Relaxed point defects in AgHg2AlS4 (I-42m)

Each is one defect in a periodic cell, named by the atoms that it adds and removes. Nearby atoms may have rearranged, and its site needn't be the most stable one. Unless it was free, the lattice is the bulk crystal's, which may come from another functional.

V in place of one Al atom (Ag6Al5Hg12S24V, charge +2), loosely relaxed in r2SCAN:
48
Lattice="2.9183 -8.7549 -5.5279 2.9183 8.7549 -5.5279 8.7549 -2.9183 5.5279" pbc="T T T"
Hg 5.892 -3.037 -8.397
S 7.095 1.287 -6.767
S 7.178 -4.479 -6.742
S 10.346 -1.372 -6.742
S 4.581 -1.291 -6.746
S 4.481 4.496 -6.75
Ag 2.951 -2.888 -5.562
Al 5.843 -5.851 -5.529
Ag 8.733 -2.888 -5.48
V 5.849 0.004 -5.515
Ag 2.946 2.88 -5.49
S 7.159 -7.163 -4.253
S 4.513 -4.479 -4.314
S 10.332 -4.527 -4.279
S 13.023 -1.354 -4.264
S 7.129 -1.272 -4.277
S 4.568 1.281 -4.283
S 10.329 1.341 -4.328
S 7.163 4.494 -4.32
S 4.486 7.194 -4.28
Hg 2.846 -5.702 -2.852
Hg 5.95 -8.841 -2.8
Hg 8.784 -5.879 -2.751
Hg 11.599 -2.898 -2.828
Hg 11.649 2.904 -2.76
Hg 8.759 5.8 -2.776
Hg 5.783 -3.004 -2.673
Hg 2.777 -0.075 -2.718
Hg 8.894 0.072 -2.694
Hg 5.916 3.027 -2.68
S 7.436 -4.27 -1.268
S 4.248 -1.56 -1.258
S 1.588 1.611 -1.276
S 10.11 -7.428 -1.228
S 10.112 -1.603 -1.223
S 7.417 1.561 -1.246
S 10.101 4.254 -1.249
Al 8.773 -8.769 0.003
Ag 5.809 -5.853 -0.045
Al 2.908 -2.897 -0.005
Al 8.733 -2.921 0.005
Ag 5.814 0.016 0.016
Al 8.767 2.918 -0.013
S 10.079 -4.287 1.208
S 7.387 -1.598 1.234
S 10.065 1.553 1.247
Hg 8.693 -0.025 2.749
Ag 8.764 -2.894 5.486

V in place of one Al atom (Ag6Al5Hg12S24V, atomic moments summing to 1.8 μB), loosely relaxed in r2SCAN:
48
Lattice="2.9183 -8.7549 -5.5279 2.9183 8.7549 -5.5279 8.7549 -2.9183 5.5279" pbc="T T T"
Hg 5.819 -2.915 -8.317
S 7.159 -4.487 -6.774
S 4.482 -1.363 -6.789
S 10.35 -1.332 -6.787
S 7.207 1.363 -6.799
S 4.513 4.491 -6.78
Al 5.838 -5.829 -5.529
Ag 8.77 -2.921 -5.539
Ag 14.586 -2.914 -5.522
V 5.848 0.005 -5.514
Al 5.838 5.83 -5.529
S 7.175 -7.171 -4.297
S 4.513 -4.493 -4.284
S 10.333 -4.521 -4.29
S 12.996 -1.334 -4.272
S 10.338 1.331 -4.285
S 7.152 4.492 -4.269
S 4.506 7.165 -4.285
S 7.212 -1.367 -4.246
S 4.461 1.357 -4.248
Hg 5.849 -8.749 -2.78
Hg 2.944 -5.835 -2.791
Hg 8.747 -5.849 -2.77
Hg 11.668 -2.951 -2.78
Hg 8.747 5.818 -2.776
Hg 5.858 -2.919 -2.746
Hg 2.886 0.002 -2.745
Hg 8.798 -0.025 -2.747
Hg 5.803 2.913 -2.737
Hg 11.67 2.893 -2.747
S 10.085 -7.428 -1.254
S 4.246 -1.592 -1.252
S 7.438 1.58 -1.264
S 10.094 4.251 -1.25
S 7.435 -4.26 -1.244
S 10.106 -1.607 -1.236
S 1.574 1.596 -1.24
Al 8.756 -8.756 0.001
Ag 5.842 -5.817 0.003
Ag 11.659 -5.847 0
Al 8.76 -2.926 0.011
Ag 5.839 -0.001 -0.033
Ag 11.666 0.014 0
Al 8.758 2.915 -0.014
S 7.413 -1.596 1.241
S 10.074 1.576 1.246
S 10.076 -4.266 1.261
Hg 8.738 -0.012 2.756

V in place of one Al atom (Ag6Al5Hg12S24V, charge -2, atomic moments summing to 1.8 μB), relaxed in r2SCAN:
48
Lattice="2.9183 -8.7549 -5.5279 2.9183 8.7549 -5.5279 8.7549 -2.9183 5.5279" pbc="T T T"
Hg 5.814 -2.913 -8.361
S 7.108 -4.478 -6.764
S 4.42 -1.416 -6.841
S 10.334 -1.337 -6.775
S 7.179 1.333 -6.779
S 4.504 4.476 -6.753
V 5.791 -0.065 -5.57
Al 5.809 -5.826 -5.523
Ag 8.746 -2.929 -5.54
Ag 14.563 -2.95 -5.494
Al 11.662 -0.012 -5.524
Ag 8.731 2.899 -5.514
Al 5.838 5.82 -5.528
S 7.182 -7.154 -4.321
S 4.532 -4.47 -4.262
S 10.321 -4.524 -4.332
S 7.214 -1.327 -4.289
S 13.008 -1.314 -4.275
S 10.353 1.34 -4.294
S 4.514 1.36 -4.296
S 7.17 4.501 -4.282
S 4.538 7.172 -4.282
Hg 5.873 -8.69 -2.764
Hg 2.98 -5.81 -2.764
Hg 8.778 -5.828 -2.761
Hg 11.65 -2.93 -2.808
Hg 5.935 -2.857 -2.726
Hg 8.809 -0.012 -2.736
Hg 2.965 0.077 -2.737
Hg 5.796 2.954 -2.729
S 4.233 -1.607 -1.251
S 7.402 1.567 -1.261
S 10.072 -7.44 -1.24
S 7.426 -4.282 -1.217
S 10.104 -1.637 -1.223
S 1.555 1.574 -1.21
S 10.075 4.231 -1.242
Ag 11.643 -5.861 0.019
Al 8.77 -2.95 0.017
Ag 5.837 -0.033 -0.017
Ag 11.656 -0.02 0.01
Al 8.73 2.892 -0.034
S 7.438 -1.599 1.231
S 10.064 1.566 1.206
S 10.11 -4.24 1.28
Hg 8.782 -5.838 2.779
Hg 5.853 -2.916 2.759
Hg 8.754 0.01 2.775

V in place of one Al atom (Ag6Al5Hg12S24V, charge -1, atomic moments summing to 2.4 μB), relaxed in r2SCAN:
48
Lattice="2.9183 -8.7549 -5.5279 2.9183 8.7549 -5.5279 8.7549 -2.9183 5.5279" pbc="T T T"
Ag 5.827 -0.01 -11.032
Hg 5.813 -2.931 -8.338
S 7.139 -4.477 -6.758
S 4.436 -1.403 -6.837
S 10.341 -1.333 -6.783
S 7.201 1.362 -6.787
S 4.513 4.49 -6.767
V 5.808 -0.042 -5.56
Al 5.824 -5.824 -5.524
Ag 8.754 -2.906 -5.525
Al 11.667 -0.006 -5.526
Ag 2.929 2.914 -5.508
Al 5.843 5.829 -5.527
S 7.172 -7.167 -4.306
S 4.516 -4.483 -4.271
S 10.321 -4.524 -4.318
S 7.2 -1.341 -4.256
S 12.997 -1.326 -4.271
S 10.345 1.335 -4.289
S 4.5 1.354 -4.26
S 7.163 4.495 -4.276
S 4.521 7.163 -4.278
Hg 5.846 -8.719 -2.765
Hg 2.955 -5.83 -2.775
Hg 8.762 -5.842 -2.773
Hg 11.641 -2.945 -2.795
Hg 2.929 0.04 -2.753
Hg 5.889 -2.896 -2.74
Hg 8.799 -0.031 -2.744
Hg 5.8 2.932 -2.727
Hg 11.679 2.903 -2.749
S 10.078 -7.436 -1.251
S 4.242 -1.595 -1.251
S 7.426 1.575 -1.263
S 7.443 -4.262 -1.238
S 10.119 -1.613 -1.217
S 1.57 1.586 -1.226
S 10.087 4.247 -1.243
Ag 11.648 -5.853 -0.001
Ag 5.838 -5.829 -0.001
Al 8.774 -2.933 0.014
Ag 5.84 -0.009 -0.026
Al 8.747 2.904 -0.025
S 7.426 -1.598 1.234
S 10.069 1.565 1.221
S 10.095 -4.255 1.273
Hg 5.836 -2.927 2.753
Hg 8.746 -0.006 2.764

V in place of one Al atom (Ag6Al5Hg12S24V, charge +1, atomic moments summing to 0.9 μB), loosely relaxed in r2SCAN:
48
Lattice="2.9183 -8.7549 -5.5279 2.9183 8.7549 -5.5279 8.7549 -2.9183 5.5279" pbc="T T T"
Hg 5.859 -2.973 -8.347
S 7.184 -4.484 -6.757
S 10.353 -1.354 -6.759
S 4.555 -1.309 -6.782
S 7.144 1.312 -6.811
S 4.497 4.495 -6.763
Ag 2.94 -2.895 -5.562
Al 5.846 -5.84 -5.536
Ag 8.743 -2.894 -5.495
V 5.856 0.014 -5.52
Ag 2.942 2.9 -5.497
S 7.17 -7.17 -4.28
S 4.512 -4.485 -4.312
S 10.342 -4.516 -4.283
S 13.009 -1.342 -4.265
S 4.537 1.312 -4.254
S 10.338 1.343 -4.313
S 7.167 4.499 -4.306
S 4.498 7.179 -4.286
S 7.161 -1.298 -4.249
Hg 5.906 -8.803 -2.791
Hg 8.769 -5.864 -2.771
Hg 2.902 -5.768 -2.818
Hg 11.639 -2.922 -2.789
Hg 2.844 -0.033 -2.751
Hg 11.669 2.903 -2.758
Hg 8.754 5.81 -2.774
Hg 5.829 -2.952 -2.736
Hg 8.846 0.032 -2.726
Hg 5.864 2.97 -2.728
S 7.432 -4.262 -1.267
S 4.25 -1.577 -1.268
S 1.59 1.6 -1.267
S 7.433 1.579 -1.257
S 10.104 4.256 -1.252
S 10.103 -7.425 -1.246
S 10.107 -1.596 -1.226
Al 8.771 -8.758 0.001
Ag 5.819 -5.844 -0.043
Al 2.918 -2.905 -0.009
Al 8.742 -2.922 0.002
Ag 5.828 0.009 -0.022
Al 8.771 2.921 -0.013
S 10.08 -4.273 1.222
S 7.399 -1.594 1.233
S 10.078 1.567 1.248
Hg 8.717 -0.023 2.749
Ag 8.759 -2.896 5.509
